Relaxed point defects in Pr3Ag3Sb4 (I-43d)

Each is one defect in a periodic cell, named by the atoms that it adds and removes. Nearby atoms may have rearranged, and its site needn't be the most stable one. Unless it was free, the lattice is the bulk crystal's, which may come from another functional.

One Ag vacancy (Ag17Pr18Sb24), relaxed in r2SCAN+rVV10:
59
Lattice="0 -10.0933 0 0 0 10.0933 -15.1399 15.1399 -15.1399" pbc="T T T"
Ag -13.878 10.093 -12.617
Sb -14.305 14.304 -10.922
Ag -12.613 6.307 -10.095
Pr -12.605 11.359 -10.095
Sb -10.899 4.224 -9.267
Pr -10.075 7.568 -8.84
Sb -13.451 8.399 -8.406
Pr -13.878 5.047 -7.57
Ag -8.792 5.047 -7.57
Ag -11.349 10.093 -7.57
Sb -6.737 3.348 -6.73
Sb -13.451 11.788 -6.734
Pr -10.075 2.525 -6.3
Sb -10.899 5.869 -5.873
Sb -9.245 9.242 -5.882
Ag -7.559 1.253 -5.035
Ag -12.613 3.787 -5.044
Pr -12.605 8.827 -5.045
Pr -7.482 6.168 -4.899
Sb -4.254 -4.231 -4.207
Sb -5.879 -0.84 -4.222
Sb -14.305 5.882 -4.218
Ag -10.069 7.562 -3.791
Pr -5.134 2.671 -3.644
Sb -11.781 1.696 -3.348
Sb -8.363 3.363 -3.339
Pr -8.846 0 -2.523
Ag -3.825 0 -2.523
Pr -11.33 5.047 -2.523
Sb -1.718 -1.697 -1.701
Sb -8.363 6.73 -1.708
Sb -11.781 8.398 -1.699
Pr -5.134 -2.671 -1.402
Ag -10.069 2.532 -1.256
Sb -5.879 0.84 -0.825
Sb -4.254 4.231 -0.84
Pr -7.482 3.926 -0.148
Ag -2.548 -3.779 -0.008
Ag -7.559 -1.253 -0.011
Pr -2.542 1.27 -0.002
Sb -0.836 -5.871 0.828
Sb -9.245 0.852 0.835
Pr -0.012 -2.525 1.257
Ag -5.057 2.535 1.27
Sb -6.737 -3.348 1.683
Sb -3.371 -1.688 1.672
Pr -3.77 -5.047 2.523
Pr -6.308 0 2.523
Ag -1.267 0 2.523
Sb -3.371 1.688 3.375
Pr -0.012 -7.568 3.789
Ag -5.057 -2.535 3.776
Sb -0.836 -4.222 4.219
Pr -2.542 -1.27 5.048
Ag -2.548 -6.314 5.055
Ag -0.003 -2.525 6.31
Sb -1.718 1.697 6.748
Pr -1.287 -5.047 7.57
Ag -0.003 -7.568 8.83
